Relaxed structures: Y2IrSi2

In Y2IrSi2, one Ir atom in 6 was replaced by Mn, Rh or Ag. All runs used one cell of 30 atoms, in which the atoms and the lattice relaxed.

Y2IrSi2 (C2/m), relaxed in r2SCAN+rVV10:
{"group": "C2/m", "cell": {"a": 10.579, "b": 4.197, "c": 10.018, "beta": 119.07}, "sites": [["Ir", "4i", 0.2265, 0.5, 0.8748], ["Si", "4i", 0.0099, 0.5, 0.3765], ["Si", "4i", 0.1435, 0.5, 0.0653], ["Y", "4i", 0.0062, 0, 0.1774], ["Y", "4i", 0.1843, 0, 0.6085]]}

Mn substituting for Ir in Y2IrSi2 (C2/m), 1 in 6, relaxed in r2SCAN:
30
Lattice="-5.3006 -6.3026 0.0105 -5.3006 6.3026 0.0105 4.8619 0 -8.7815" pbc="T T T"
Si 0.826 -4.265 -8.182
Si 0.785 0 -8.231
Si 0.826 4.265 -8.182
Ir 1.838 -2.093 -7.664
Mn -3.436 0 -7.72
Ir 1.838 2.093 -7.664
Y -1.269 -2.087 -7.218
Y -6.493 0 -7.215
Y -1.269 2.087 -7.218
Si -2.178 -4.202 -5.457
Si -2.254 0 -5.516
Si -2.178 4.202 -5.457
Y 1.017 0 -5.359
Y -4.311 -2.118 -5.32
Y -4.311 2.118 -5.32
Y -1.44 -2.088 -3.43
Y -6.748 0 -3.391
Y -1.44 2.088 -3.43
Si -3.566 -4.205 -3.299
Si -3.568 0 -3.305
Si -3.566 4.205 -3.299
Y -4.498 -2.123 -1.531
Y 0.801 0 -1.545
Y -4.498 2.123 -1.531
Ir -7.57 -2.088 -1.1
Ir -2.278 0 -1.115
Ir -7.57 2.088 -1.1
Si -6.523 -4.199 -0.556
Si -6.523 4.199 -0.556
Si -6.531 0 -0.495

Mn substituting for Ir in Y2IrSi2 (C2/m), 1 in 6, relaxed in PBEsol:
30
Lattice="-5.2594 -6.2482 0.0116 -5.2594 6.2482 0.0116 4.8261 0 -8.696" pbc="T T T"
Si 0.798 -4.222 -8.102
Si 0.763 0 -8.145
Si 0.798 4.222 -8.102
Ir 1.834 -2.077 -7.595
Mn -3.411 0 -7.638
Ir 1.834 2.077 -7.595
Y -1.242 -2.071 -7.137
Y -6.434 0 -7.13
Y -1.242 2.071 -7.137
Si -2.242 0 -5.466
Si -2.159 -4.165 -5.406
Si -2.159 4.165 -5.406
Y -4.284 -2.098 -5.263
Y 1.002 0 -5.295
Y -4.284 2.098 -5.263
Y -1.419 -2.068 -3.405
Y -6.683 0 -3.365
Y -1.419 2.068 -3.405
Si -3.532 -4.167 -3.264
Si -3.535 0 -3.268
Si -3.532 4.167 -3.264
Y -4.473 -2.099 -1.529
Y 0.787 0 -1.541
Y -4.473 2.099 -1.529
Ir -7.522 -2.073 -1.08
Ir -2.265 0 -1.095
Ir -7.522 2.073 -1.08
Si -6.451 -4.162 -0.549
Si -6.47 0 -0.493
Si -6.451 4.162 -0.549

Mn substituting for Ir in Y2IrSi2 (C2/m), 1 in 6, relaxed in r2SCAN+rVV10:
30
Lattice="-5.2838 -6.2878 0.0113 -5.2838 6.2878 0.0113 4.8479 0 -8.759" pbc="T T T"
Si 0.819 -4.254 -8.162
Si 0.779 0 -8.209
Si 0.819 4.254 -8.162
Mn -3.425 0 -7.7
Ir 1.834 -2.088 -7.647
Ir 1.834 2.088 -7.647
Y -1.262 -2.083 -7.196
Y -6.471 0 -7.191
Y -1.262 2.083 -7.196
Si -2.247 0 -5.5
Si -2.17 -4.193 -5.442
Si -2.17 4.193 -5.442
Y -4.302 -2.113 -5.304
Y 1.009 0 -5.342
Y -4.302 2.113 -5.304
Y -1.43 -2.083 -3.423
Y -6.721 0 -3.383
Y -1.43 2.083 -3.423
Si -3.554 -4.195 -3.291
Si -3.556 0 -3.296
Si -3.554 4.195 -3.291
Y -4.485 -2.117 -1.53
Y 0.798 0 -1.544
Y -4.485 2.117 -1.53
Ir -7.547 -2.085 -1.094
Ir -2.27 0 -1.108
Ir -7.547 2.085 -1.094
Si -6.496 -4.189 -0.553
Si -6.496 4.189 -0.553
Si -6.507 0 -0.493

Rh substituting for Ir in Y2IrSi2 (C2/m), 1 in 6, relaxed in r2SCAN:
30
Lattice="-5.3034 -6.3109 0.0076 -5.3034 6.3109 0.0076 4.8597 0 -8.7962" pbc="T T T"
Si 0.758 -4.209 -8.221
Si 0.769 0 -8.217
Si 0.758 4.209 -8.221
Ir 1.847 -2.107 -7.689
Rh -3.447 0 -7.689
Ir 1.847 2.107 -7.689
Y -1.249 -2.096 -7.235
Y -6.546 0 -7.22
Y -1.249 2.096 -7.235
Si -2.171 -4.205 -5.479
Si -2.167 0 -5.459
Si -2.171 4.205 -5.479
Y 1.007 0 -5.351
Y -4.295 -2.11 -5.346
Y -4.295 2.11 -5.346
Y -1.451 -2.102 -3.435
Y -6.754 0 -3.433
Y -1.451 2.102 -3.435
Si -3.58 -4.206 -3.303
Si -3.576 0 -3.301
Si -3.58 4.206 -3.303
Y -4.504 -2.102 -1.546
Y 0.809 0 -1.548
Y -4.504 2.102 -1.546
Ir -7.593 -2.104 -1.097
Ir -2.285 0 -1.096
Ir -7.593 2.104 -1.097
Si -6.509 -4.206 -0.563
Si -6.518 0 -0.575
Si -6.509 4.206 -0.563

Rh substituting for Ir in Y2IrSi2 (C2/m), 1 in 6, relaxed in PBEsol:
30
Lattice="-5.2629 -6.2569 0.0075 -5.2629 6.2569 0.0075 4.8227 0 -8.7069" pbc="T T T"
Si 0.742 -4.176 -8.133
Si 0.745 0 -8.131
Si 0.742 4.176 -8.133
Ir 1.838 -2.089 -7.614
Rh -3.415 0 -7.616
Ir 1.838 2.089 -7.614
Y -1.23 -2.081 -7.153
Y -1.23 2.081 -7.153
Y -6.488 0 -7.138
Si -2.156 -4.17 -5.424
Si -2.156 0 -5.411
Si -2.156 4.17 -5.424
Y -4.274 -2.092 -5.28
Y 0.989 0 -5.288
Y -4.274 2.092 -5.28
Y -1.429 -2.083 -3.41
Y -6.691 0 -3.406
Y -1.429 2.083 -3.41
Si -3.55 -4.17 -3.269
Si -3.548 0 -3.267
Si -3.55 4.17 -3.269
Y -4.478 -2.085 -1.54
Y 0.793 0 -1.542
Y -4.478 2.085 -1.54
Ir -7.541 -2.086 -1.082
Ir -2.276 0 -1.081
Ir -7.541 2.086 -1.082
Si -6.445 -4.171 -0.561
Si -6.454 0 -0.567
Si -6.445 4.171 -0.561

Rh substituting for Ir in Y2IrSi2 (C2/m), 1 in 6, relaxed in r2SCAN+rVV10:
30
Lattice="-5.2868 -6.2958 0.0083 -5.2868 6.2958 0.0083 4.8458 0 -8.7714" pbc="T T T"
Si 0.753 -4.199 -8.197
Si 0.762 0 -8.193
Si 0.753 4.199 -8.197
Ir 1.843 -2.102 -7.67
Rh -3.434 0 -7.669
Ir 1.843 2.102 -7.67
Y -1.243 -2.091 -7.211
Y -6.524 0 -7.195
Y -1.243 2.091 -7.211
Si -2.164 -4.195 -5.461
Si -2.164 4.195 -5.461
Si -2.16 0 -5.442
Y -4.287 -2.105 -5.328
Y 1 0 -5.334
Y -4.287 2.105 -5.328
Y -1.441 -2.097 -3.426
Y -6.727 0 -3.424
Y -1.441 2.097 -3.426
Si -3.568 -4.196 -3.294
Si -3.565 0 -3.292
Si -3.568 4.196 -3.294
Y -4.491 -2.097 -1.544
Y 0.806 0 -1.547
Y -4.491 2.097 -1.544
Ir -7.57 -2.099 -1.09
Ir -2.279 0 -1.09
Ir -7.57 2.099 -1.09
Si -6.484 -4.196 -0.56
Si -6.493 0 -0.571
Si -6.484 4.196 -0.56

Ag substituting for Ir in Y2IrSi2 (C2/m), 1 in 6, relaxed in r2SCAN:
30
Lattice="-5.2914 -6.3435 0.0034 -5.2914 6.3435 0.0034 4.8421 0 -8.8371" pbc="T T T"
Si 0.693 -4.169 -8.324
Si 0.693 4.169 -8.324
Si 0.764 0 -8.245
Ir 1.834 -2.128 -7.724
Ir 1.834 2.128 -7.724
Ag -3.522 0 -7.525
Y -1.26 -2.085 -7.293
Y -1.26 2.085 -7.293
Y -6.593 0 -7.247
Si -2.184 -4.213 -5.511
Si -2.184 4.213 -5.511
Y -4.297 -2.152 -5.369
Si -2.025 0 -5.362
Y 0.996 0 -5.358
Y -4.297 2.152 -5.369
Y -6.732 0 -3.489
Y -1.443 -2.123 -3.429
Y -1.443 2.123 -3.429
Si -3.582 -4.222 -3.341
Si -3.53 0 -3.336
Si -3.582 4.222 -3.341
Y -4.492 -2.083 -1.578
Y 0.849 0 -1.564
Y -4.492 2.083 -1.578
Ir -7.582 -2.144 -1.152
Ir -7.582 2.144 -1.152
Ir -2.261 0 -1.097
Si -6.478 0 -0.664
Si -6.478 -4.233 -0.562
Si -6.478 4.233 -0.562

Ag substituting for Ir in Y2IrSi2 (C2/m), 1 in 6, relaxed in PBEsol:
30
Lattice="-5.2568 -6.2814 0.0007 -5.2568 6.2814 0.0007 4.806 0 -8.7403" pbc="T T T"
Si 0.675 -4.135 -8.221
Si 0.73 0 -8.158
Si 0.675 4.135 -8.221
Ir 1.826 -2.105 -7.646
Ir 1.826 2.105 -7.646
Ag -3.471 0 -7.48
Y -1.24 -2.078 -7.202
Y -6.537 0 -7.169
Y -1.24 2.078 -7.202
Si -2.167 -4.178 -5.455
Si -2.167 4.178 -5.455
Y -4.279 -2.13 -5.302
Si -2.022 0 -5.318
Y 0.983 0 -5.297
Y -4.279 2.13 -5.302
Y -6.681 0 -3.462
Y -1.43 -2.106 -3.408
Y -1.43 2.106 -3.408
Si -3.562 -4.184 -3.303
Si -3.517 0 -3.296
Si -3.562 4.184 -3.303
Y -4.472 -2.072 -1.569
Y 0.822 0 -1.552
Y -4.472 2.072 -1.569
Ir -7.538 -2.117 -1.132
Ir -2.268 0 -1.081
Ir -7.538 2.117 -1.132
Si -6.426 -4.192 -0.57
Si -6.428 0 -0.649
Si -6.426 4.192 -0.57

Ag substituting for Ir in Y2IrSi2 (C2/m), 1 in 6, relaxed in r2SCAN+rVV10:
30
Lattice="-5.276 -6.3265 0.0033 -5.276 6.3265 0.0033 4.8279 0 -8.8103" pbc="T T T"
Si 0.687 -4.159 -8.297
Si 0.687 4.159 -8.297
Si 0.754 0 -8.222
Ir 1.83 -2.122 -7.703
Ir 1.83 2.122 -7.703
Ag -3.505 0 -7.511
Y -1.254 -2.082 -7.267
Y -1.254 2.082 -7.267
Y -6.57 0 -7.223
Si -2.176 -4.203 -5.493
Si -2.176 4.203 -5.493
Y -4.289 -2.144 -5.351
Y -4.289 2.144 -5.351
Si -2.023 0 -5.347
Y 0.991 0 -5.342
Y -6.706 0 -3.48
Y -1.435 -2.117 -3.421
Y -1.435 2.117 -3.421
Si -3.571 -4.211 -3.331
Si -3.524 0 -3.325
Si -3.571 4.211 -3.331
Y -4.48 -2.08 -1.575
Y 0.844 0 -1.561
Y -4.48 2.08 -1.575
Ir -7.56 -2.138 -1.145
Ir -2.258 0 -1.092
Ir -7.56 2.138 -1.145
Si -6.456 0 -0.658
Si -6.455 -4.222 -0.562
Si -6.455 4.222 -0.562
